Relaxed surfaces of Nb3In (Pm-3n)

Miller indices refer to the conventional cell with roughly a = 5.3 Å. A slab's termination, or an adsorbate's site, needn't be the most stable one. Unless it was free, the lattice is the bulk crystal's, which may come from another functional.

A (221) slab (24 In and 72 Nb atoms), relaxed in r2SCAN with the first 38 atoms held:
96
Lattice="11.8653 0 0 -4.7461 14.2384 0 0 0 25.3926" pbc="T T F"
Nb 8.306 1.78 10.928
In -1.187 3.56 10.928
Nb 1.187 5.339 10.928
Nb 5.933 8.899 10.928
In -3.56 10.679 10.928
Nb -1.187 12.459 10.928
Nb 5.933 3.955 11.37
Nb 3.56 11.074 11.37
In 2.373 0.791 11.812
Nb 5.339 0.791 11.812
Nb 11.272 0.791 11.812
In 0 7.91 11.812
Nb 2.966 7.91 11.812
Nb 8.899 7.91 11.812
Nb 8.306 4.746 12.254
Nb 5.933 11.865 12.254
Nb 1.187 3.362 12.696
In 3.56 5.142 12.696
Nb 5.933 6.921 12.696
Nb -1.187 10.481 12.696
In 1.187 12.261 12.696
Nb 3.56 14.041 12.696
Nb -1.187 5.537 13.139
Nb -3.56 12.656 13.139
Nb 4.153 2.373 13.581
In 7.119 2.373 13.581
Nb 10.086 2.373 13.581
Nb 1.78 9.492 13.581
In 4.746 9.492 13.581
Nb 7.712 9.492 13.581
Nb 1.187 6.328 14.023
Nb -1.187 13.447 14.023
Nb 1.187 1.384 14.465
Nb 5.933 4.944 14.465
In 8.306 6.724 14.465
Nb -1.187 8.503 14.465
Nb 3.56 12.063 14.465
In 5.933 13.843 14.465
In 1.162 0.413 7.342
Nb 8.323 5.999 7.692
Nb 5.832 13.039 7.66
Nb 8.314 0.559 8.099
Nb 5.984 7.649 8.09
In 2.568 4.758 8.244
In 0.121 11.902 8.232
Nb 5.702 4.791 8.409
Nb 3.253 11.897 8.437
Nb -2.763 11.959 8.448
Nb -0.287 4.695 8.503
Nb 10.578 1.533 8.817
Nb 8.224 8.655 8.859
In 5.902 1.957 9.11
Nb 8.352 3.863 9.138
In 3.556 9.071 9.103
Nb 3.441 0.185 9.152
Nb 5.966 10.969 9.167
Nb 1.174 7.292 9.258
Nb 1.167 2.354 9.584
Nb -1.183 9.506 9.634
Nb -1.751 6.32 9.887
Nb 4.253 6.321 10.036
Nb -4.176 13.412 9.999
Nb 1.861 13.44 10.031
In 7.179 6.327 10.238
In 4.78 13.451 10.231
Nb 3.569 3.145 10.527
Nb 1.152 10.25 10.476
Nb 5.923 0.019 14.866
Nb 3.594 7.152 14.916
In -0.033 3.951 15.162
In -2.433 11.076 15.155
Nb 2.885 3.962 15.361
Nb 8.922 3.991 15.394
Nb 0.493 11.081 15.357
Nb 6.497 11.082 15.506
Nb 8.325 0.81 15.809
Nb 5.929 7.897 15.759
Nb 3.572 10.111 16.135
Nb 6.051 2.979 16.24
Nb -1.22 6.433 16.226
In 3.59 1.207 16.282
In 1.19 8.332 16.29
Nb -3.606 13.54 16.255
Nb 8.388 8.747 16.533
Nb 10.78 1.631 16.575
Nb 7.509 5.443 16.944
Nb 5.033 12.707 16.889
Nb 1.493 5.506 16.956
Nb -0.956 12.611 16.983
In 2.178 12.645 17.149
In 4.626 5.5 17.161
Nb 1.179 2.605 17.294
Nb -1.238 9.753 17.303
Nb -1.086 4.363 17.733
Nb -3.577 11.403 17.7
In 8.33 2.751 18.05
